Relaxed surfaces of ZrSn2O6 (Pbcn)

Miller indices refer to the conventional cell with roughly a = 14.3 Å, b = 5.8 Å, c = 5.3 Å. A slab's termination, or an adsorbate's site, needn't be the most stable one. Unless it was free, the lattice is the bulk crystal's, which may come from another functional.

A (601) slab (120 O, 40 Sn and 20 Zr atoms), relaxed in r2SCAN:
180
Lattice="5.7349 0 0 0 34.6375 0 0 0 26.2068" pbc="T T F"
O 2.7 1.495 7.481
O 2.6 12.811 7.548
O 2.62 24.476 7.493
O 5.733 18.171 7.668
O 0.121 30.078 7.661
O 0.241 6.933 7.858
O 0.676 21.756 7.984
O 0.687 33.667 8.095
O 0.437 10.486 8.349
Sn 0.666 19.894 8.404
Sn 0.749 31.787 8.447
Sn 3.731 2.788 8.491
Sn 3.577 14.169 8.533
Zr 3.738 25.726 8.516
Zr 1.024 8.63 8.595
O 3.386 21.926 8.642
O 3.48 33.515 8.64
O 3.005 9.947 8.672
O 5.16 27.322 8.737
O 5.208 4.036 8.841
O 5.067 15.454 8.795
Zr 1.89 23.192 8.843
O 2.228 15.512 8.894
O 2.359 26.973 8.899
Sn 2.051 0.239 9
O 2.384 4.114 8.967
Sn 1.905 11.636 9.088
Sn 4.796 17.47 9.324
Sn 4.936 29.259 9.286
Zr 4.983 6.099 9.391
O 2.166 19.47 9.638
O 2.234 31.164 9.645
O 0.294 24.779 9.686
O 4.973 19.501 9.756
O 5.086 31.264 9.807
O 0.64 1.561 9.921
O 2.404 7.794 9.877
O 5.245 8.147 9.902
O 3.451 12.853 10.044
O 0.594 13.04 9.967
O 3.266 24.509 10.006
O 3.438 1.558 10.054
Sn 0.896 26.728 10.198
Sn 0.947 15.047 10.314
Zr 3.661 21.024 10.341
Zr 1.12 3.517 10.359
Sn 3.7 32.616 10.366
Sn 3.745 9.358 10.476
O 0.578 17.059 10.594
O 0.687 28.776 10.564
O 0.702 5.633 10.655
O 3.546 28.908 10.73
O 3.476 17.214 10.794
O 2.005 22.148 10.848
O 2.107 33.814 10.912
O 3.641 5.682 11.022
O 2.144 10.561 11.008
O 5.019 22.335 11.124
O 5.086 10.656 11.262
O 5.082 33.835 11.252
Sn 4.755 24.344 11.357
Sn 1.939 30.127 11.406
Zr 4.809 1.193 11.526
Sn 4.847 12.654 11.471
Zr 1.831 18.516 11.495
O 5.024 26.397 11.53
Sn 2.047 6.874 11.643
O 5.097 14.705 11.642
O 5.175 3.244 11.736
O 2.135 26.487 11.826
O 2.197 14.848 11.935
O 3.41 31.443 12.048
O 2.276 3.287 12.069
O 3.384 19.755 12.096
O 3.524 8.234 12.242
O 0.549 19.933 12.239
O 0.631 31.414 12.277
O 0.714 8.229 12.391
Sn 3.765 27.712 12.434
Sn 0.862 21.979 12.483
Sn 0.985 10.275 12.606
Zr 3.846 16.116 12.551
Zr 1.023 33.436 12.577
Sn 3.89 4.502 12.673
O 0.575 24.03 12.679
O 0.675 0.868 12.892
O 0.639 12.328 12.854
O 3.435 24.11 12.89
O 3.496 0.887 13.126
O 3.541 12.524 13.057
O 2.194 17.349 13.15
O 2.239 28.987 13.081
O 2.3 5.763 13.317
O 5.06 29.005 13.315
O 5.096 17.545 13.352
O 5.16 5.843 13.527
Sn 1.845 25.371 13.534
Sn 4.749 19.598 13.6
Zr 4.712 31.075 13.629
Sn 4.873 7.894 13.724
Zr 1.888 13.757 13.656
Sn 1.97 2.161 13.773
O 5.021 21.644 13.816
O 5.104 33.097 13.93
O 5.186 9.941 13.968
O 2.211 21.64 13.964
O 2.351 10.118 14.111
O 3.459 26.586 14.138
O 2.324 33.068 14.158
O 3.538 15.025 14.272
O 3.6 3.386 14.381
O 0.56 26.629 14.47
O 0.638 15.168 14.564
Sn 3.688 23 14.564
O 0.711 3.477 14.677
Zr 3.904 11.357 14.711
Sn 0.888 17.219 14.735
Zr 0.926 28.68 14.681
Sn 0.98 5.529 14.85
Sn 3.796 34.384 14.801
O 0.649 19.217 14.945
O 0.653 30.676 14.955
O 0.716 7.538 15.083
O 3.591 19.312 15.199
O 2.093 24.191 15.184
O 3.628 30.696 15.295
O 3.73 7.725 15.359
O 2.259 12.659 15.413
O 2.189 0.965 15.477
O 5.048 1.098 15.642
O 5.157 12.815 15.613
O 5.033 24.24 15.552
Sn 1.99 20.516 15.73
Zr 4.615 26.357 15.848
Sn 2.035 31.894 15.841
Zr 2.074 8.849 15.866
Sn 4.788 14.827 15.893
Sn 4.839 3.145 16.008
O 2.469 5.364 16.2
O 5.141 16.833 16.24
O 2.284 17.021 16.163
O 2.297 28.316 16.153
O 0.49 21.726 16.305
O 3.331 22.079 16.329
O 5.095 28.312 16.285
O 0.649 33.246 16.4
O 5.44 5.094 16.521
O 0.762 10.372 16.451
O 3.569 10.404 16.569
O 3.501 33.346 16.561
Zr 0.752 23.774 16.816
Sn 0.799 0.614 16.921
Sn 0.939 12.403 16.883
Sn 3.83 18.237 17.119
O 3.351 25.759 17.239
Sn 3.684 29.634 17.206
O 3.376 2.901 17.307
O 3.506 14.361 17.312
Zr 3.845 6.681 17.364
O 0.668 14.419 17.411
O 0.527 25.837 17.366
O 0.575 2.552 17.47
O 2.73 19.926 17.535
O 2.349 7.947 17.565
Zr 4.711 21.244 17.612
O 2.255 30.995 17.567
Zr 1.997 4.148 17.69
Sn 2.158 15.704 17.673
Sn 2.004 27.085 17.716
Sn 5.069 9.979 17.803
Sn 4.985 32.724 17.76
O 5.298 19.387 17.857
O 5.048 30.844 18.112
O 5.059 8.117 18.223
O 5.494 22.94 18.349
O 0.002 11.702 18.539
O 5.614 34.433 18.545
O 3.115 5.398 18.714
O 3.135 17.062 18.659
O 3.035 28.379 18.726

A (110) slab (48 O, 16 Sn and 8 Zr atoms), relaxed in r2SCAN with the first 28 atoms held:
72
Lattice="5.2444 0 0 0 15.5729 0 0 0 25.3425" pbc="T T F"
O 2.291 7.753 10.727
O 0.331 15.54 10.727
O 4.761 2.454 11.049
O 3.105 10.241 11.049
O 0.331 5.264 11.713
O 2.291 13.051 11.713
O 2.953 0.41 11.846
Sn 1.237 1.561 11.771
Sn 3.859 4.113 11.788
O 4.914 8.197 11.846
Sn 1.386 9.348 11.771
Sn 4.008 11.9 11.788
O 2.139 3.22 12.511
O 0.483 11.007 12.511
O 2.953 5.707 12.832
O 4.914 13.494 12.832
O 0.411 0.798 13.462
Zr 3.933 7.41 13.496
O 2.211 8.585 13.462
Zr 3.933 15.197 13.496
Sn 1.237 4.817 13.566
Sn 1.386 12.604 13.566
O 4.761 3.672 13.65
O 3.105 11.458 13.65
O 0.411 6.532 14.275
O 2.211 14.318 14.275
O 3.034 1.255 14.616
O 4.833 9.041 14.616
O 2.584 3.618 7.446
O 0.038 11.404 7.446
O 2.118 6.451 8.243
O 0.504 14.237 8.243
O 4.858 1.623 8.257
Zr 3.552 5.177 8.306
O 3.009 9.409 8.257
Zr 4.315 12.963 8.306
Sn 1.124 2.82 8.46
Sn 1.498 10.606 8.46
O 0.206 4.509 8.907
O 2.416 12.295 8.907
O 4.681 6.975 9.162
O 3.186 14.761 9.162
Sn 3.95 0.885 9.91
O 2.177 1.952 9.901
Sn 3.917 8.671 9.91
O 0.445 9.739 9.901
Zr 1.146 6.207 9.977
Zr 1.476 13.994 9.977
O 2.855 4.787 10.134
O 5.011 12.573 10.134
O 2.341 4.226 15.162
O 0.281 12.012 15.162
Sn 3.987 2.857 15.377
Sn 3.88 10.644 15.377
Zr 1.451 0.366 15.538
O 2.97 7.063 15.457
Zr 1.171 8.152 15.538
O 4.896 14.85 15.457
O 0.461 2.081 16.141
O 2.161 9.868 16.141
O 4.95 4.486 16.483
O 2.917 12.272 16.483
Sn 1.53 3.768 16.948
Sn 3.903 6.127 16.916
Sn 1.092 11.554 16.948
Sn 3.964 13.914 16.916
O 2.971 2.46 17.107
O 0.187 7.306 17.076
O 4.895 10.247 17.107
O 2.436 15.093 17.076
O 2.418 5.323 17.912
O 0.204 13.109 17.912

A (210) slab (72 O, 24 Sn and 12 Zr atoms), relaxed in r2SCAN:
108
Lattice="5.2444 0 0 0 18.4712 0 0 0 28.4562" pbc="T T F"
O 1.838 10.534 7.392
O 3.272 7.362 7.836
O 4.885 16.495 7.814
O 0.622 13.808 8.011
O 5.202 1.149 8.123
Sn 2.07 8.829 8.214
Sn 3.927 18.072 8.455
Zr 0.951 11.991 8.56
O 2.505 4.224 8.675
O 4.622 10.836 8.702
O 2.828 1.372 8.773
Sn 1.102 15.569 8.854
O 2.061 17.417 8.939
Zr 4.024 3.016 9.066
O 0.538 8.059 9.27
O 5.003 5.064 9.356
O 2.849 14.702 9.376
Sn 4.097 6.816 9.586
Sn 1.203 0.77 9.757
O 2.96 8.926 10.109
O 2.249 11.732 10.122
O 0.516 2.647 10.159
O 4.781 18.135 10.299
Zr 1.496 4.456 10.37
O 2.364 6.384 10.642
Sn 3.973 10.68 10.558
O 0.338 15.371 10.725
O 4.981 12.494 10.835
O 3.182 3.289 10.938
Zr 3.802 14.347 11.017
Sn 1.353 8.132 11.261
O 0.461 9.965 11.448
O 4.85 7.123 11.533
O 2.151 0.535 11.562
O 2.993 16.168 11.793
Sn 1.343 11.839 12.013
Sn 3.862 17.975 12.085
O 2.182 13.644 12.167
O 0.389 4.32 12.339
O 3.08 10.743 12.421
O 4.806 1.342 12.584
Zr 1.226 15.495 12.714
Sn 3.973 3.16 12.773
O 0.358 17.345 12.978
O 2.215 7.932 13.059
O 4.783 14.392 13.104
O 3.023 5 13.283
Zr 3.961 6.807 13.402
Sn 1.283 0.713 13.514
O 2.207 2.534 13.685
O 0.406 11.613 13.773
O 2.992 18.129 13.944
O 4.821 8.69 14.018
Sn 1.292 4.368 14.189
Sn 3.952 10.542 14.267
O 0.423 6.22 14.439
O 2.252 15.252 14.512
O 4.838 3.297 14.683
O 3.037 12.376 14.772
Sn 3.961 14.196 14.942
Zr 1.283 8.103 15.054
O 2.222 9.91 15.174
O 0.462 0.518 15.353
O 3.029 6.978 15.397
O 4.886 16.036 15.478
Sn 1.272 11.75 15.683
Zr 4.018 17.887 15.743
O 0.438 13.568 15.872
O 2.164 4.167 16.035
O 4.855 10.59 16.117
O 3.062 1.266 16.289
Sn 3.902 3.071 16.444
Sn 1.382 15.406 16.371
O 2.251 17.213 16.663
O 0.395 7.787 16.923
O 3.093 14.375 16.894
O 4.783 4.945 17.008
Sn 3.892 6.778 17.195
Zr 1.442 0.563 17.439
O 2.062 11.621 17.519
O 0.264 2.415 17.621
O 4.906 18.01 17.731
O 2.881 8.526 17.814
Sn 1.271 4.23 17.898
Zr 3.749 10.454 18.087
O 0.463 15.246 18.157
O 2.996 3.178 18.334
O 2.284 5.984 18.348
O 4.728 12.263 18.297
Sn 4.041 14.14 18.699
Sn 1.147 8.094 18.87
O 2.395 0.208 19.08
O 0.241 9.846 19.1
O 4.706 6.851 19.186
Zr 1.221 11.894 19.39
O 3.183 15.964 19.517
Sn 4.142 17.812 19.602
O 2.417 13.538 19.683
O 0.623 4.073 19.754
O 2.739 10.686 19.781
Zr 4.293 2.919 19.896
Sn 1.318 15.31 20.001
Sn 3.174 6.081 20.242
O 0.042 13.761 20.334
O 4.622 1.102 20.446
O 1.972 7.548 20.62
O 0.359 16.886 20.642
O 3.406 4.376 21.064

A (210) slab (72 O, 24 Sn and 12 Zr atoms), relaxed in r2SCAN:
108
Lattice="5.2444 0 0 0 18.4712 0 0 0 29.3388" pbc="T T F"
O 0.689 8.236 7.492
O 0.124 5.283 7.694
Sn 4.483 7.041 8.021
O 3.409 8.981 8.384
O 2.799 12.157 8.55
O 2.698 6.523 8.764
Sn 4.174 10.755 8.917
O 2.757 3.47 9.088
Zr 1.444 4.888 9.129
O 0.312 15.275 9.124
O 5.224 12.489 9.2
Sn 1.666 8.327 9.279
Zr 4.01 14.16 9.519
O 0.73 10.087 9.596
O 2.163 0.567 9.788
O 3.028 16.122 9.847
O 0.077 7.023 9.893
Sn 1.58 11.891 10.261
Sn 3.712 17.979 10.322
O 4.71 1.364 10.617
O 0.12 4.304 10.576
O 2.269 13.724 10.612
O 3.23 10.717 10.722
Sn 3.705 3.116 10.825
Zr 1.271 15.548 10.858
O 0.227 17.362 11.075
O 2.358 7.991 11.179
O 2.717 5.061 11.279
O 4.829 14.334 11.394
Sn 1.188 0.713 11.573
Zr 3.986 6.76 11.57
O 2.044 2.537 11.887
O 0.552 11.578 12.03
O 4.887 8.683 12.18
O 2.86 18.033 12.169
Sn 1.131 4.313 12.463
Sn 4.072 10.516 12.532
O 0.415 6.203 12.632
O 4.616 3.313 12.803
O 2.283 15.273 12.804
O 3.14 12.349 13.037
Zr 1.36 8.077 13.149
Sn 3.98 14.19 13.222
O 2.314 9.892 13.428
O 0.388 0.478 13.45
O 3.076 6.931 13.506
O 4.904 16.004 13.756
Zr 3.932 17.828 13.924
Sn 1.397 11.746 13.952
O 2.129 4.184 14.206
O 0.474 13.536 14.172
O 3.036 1.247 14.433
O 4.936 10.64 14.395
Sn 3.842 3.09 14.666
Sn 1.402 15.382 14.673
O 0.308 7.831 14.944
O 2.209 17.224 14.906
O 3.116 14.287 15.133
O 4.77 4.936 15.167
Zr 1.312 0.643 15.415
Sn 3.848 6.725 15.386
O 0.34 2.467 15.583
O 2.169 11.54 15.833
O 2.93 8.579 15.911
O 4.856 17.993 15.889
Sn 1.265 4.282 16.116
Zr 3.884 10.395 16.19
O 2.104 6.122 16.302
O 2.962 3.198 16.535
O 0.628 15.158 16.536
O 4.829 12.269 16.707
Sn 1.172 7.955 16.807
Sn 4.113 14.158 16.875
O 2.385 0.438 17.169
O 0.357 9.788 17.159
O 4.692 6.893 17.309
O 3.201 15.934 17.452
Zr 1.258 11.712 17.769
Sn 4.057 17.758 17.766
O 0.415 4.137 17.945
O 2.527 13.41 18.06
O 2.887 10.48 18.16
O 5.018 1.109 18.264
Zr 3.973 2.923 18.481
Sn 1.54 15.355 18.514
O 2.014 7.754 18.617
O 2.976 4.747 18.727
O 0.534 17.107 18.722
O 5.125 14.167 18.763
Sn 1.533 0.492 19.017
Sn 3.664 6.58 19.078
O 5.167 11.448 19.446
O 2.216 2.349 19.491
O 3.081 17.905 19.551
O 4.514 8.384 19.743
Zr 1.234 4.311 19.82
O 0.021 5.982 20.139
Sn 3.578 10.144 20.06
O 4.932 3.196 20.215
Zr 3.8 13.583 20.21
O 2.488 15.001 20.251
Sn 1.071 7.717 20.421
O 2.547 11.948 20.575
O 2.446 6.315 20.789
O 1.835 9.491 20.955
Sn 0.761 11.43 21.318
O 5.121 13.188 21.645
O 4.555 10.235 21.846
